Relaxed surfaces of LiMoNbO6 (Pbcn)

Miller indices refer to the conventional cell with roughly a = 4.7 Å, b = 17.2 Å, c = 5.0 Å. A slab's termination, or an adsorbate's site, needn't be the most stable one. Unless it was free, the lattice is the bulk crystal's, which may come from another functional.

A (010) slab (4 Li, 4 Mo, 4 Nb and 24 O atoms), relaxed in r2SCAN:
36
Lattice="4.733 0 0 0 4.9732 0 0 0 30.8043" pbc="T T F"
O 3.605 2.923 7.394
O 1.128 4.537 7.394
Li 2.366 1.243 7.92
Mo 0 3.73 8.398
O 3.763 0.296 9
O 0.97 2.19 9
O 3.59 2.865 10.313
O 1.143 4.595 10.313
Nb 0 1.243 10.474
Nb 2.366 3.73 11.588
O 3.511 0.383 11.752
O 1.222 2.104 11.752
O 3.313 2.781 13.068
O 1.42 4.679 13.068
Mo 2.366 1.243 13.649
Li 0 3.73 14.483
O 3.545 0.507 14.667
O 1.188 1.98 14.667
O 3.545 2.993 16.137
O 1.188 4.467 16.137
Li 0 1.243 16.321
Mo 2.366 3.73 17.155
O 3.313 0.295 17.736
O 1.42 2.192 17.736
O 3.511 2.869 19.053
O 1.222 4.591 19.053
Nb 2.366 1.243 19.216
Nb 0 3.73 20.33
O 3.59 0.379 20.491
O 1.143 2.108 20.491
O 3.763 2.783 21.805
O 0.97 4.677 21.805
Mo 0 1.243 22.406
Li 2.366 3.73 22.885
O 3.605 0.437 23.41
O 1.128 2.05 23.41
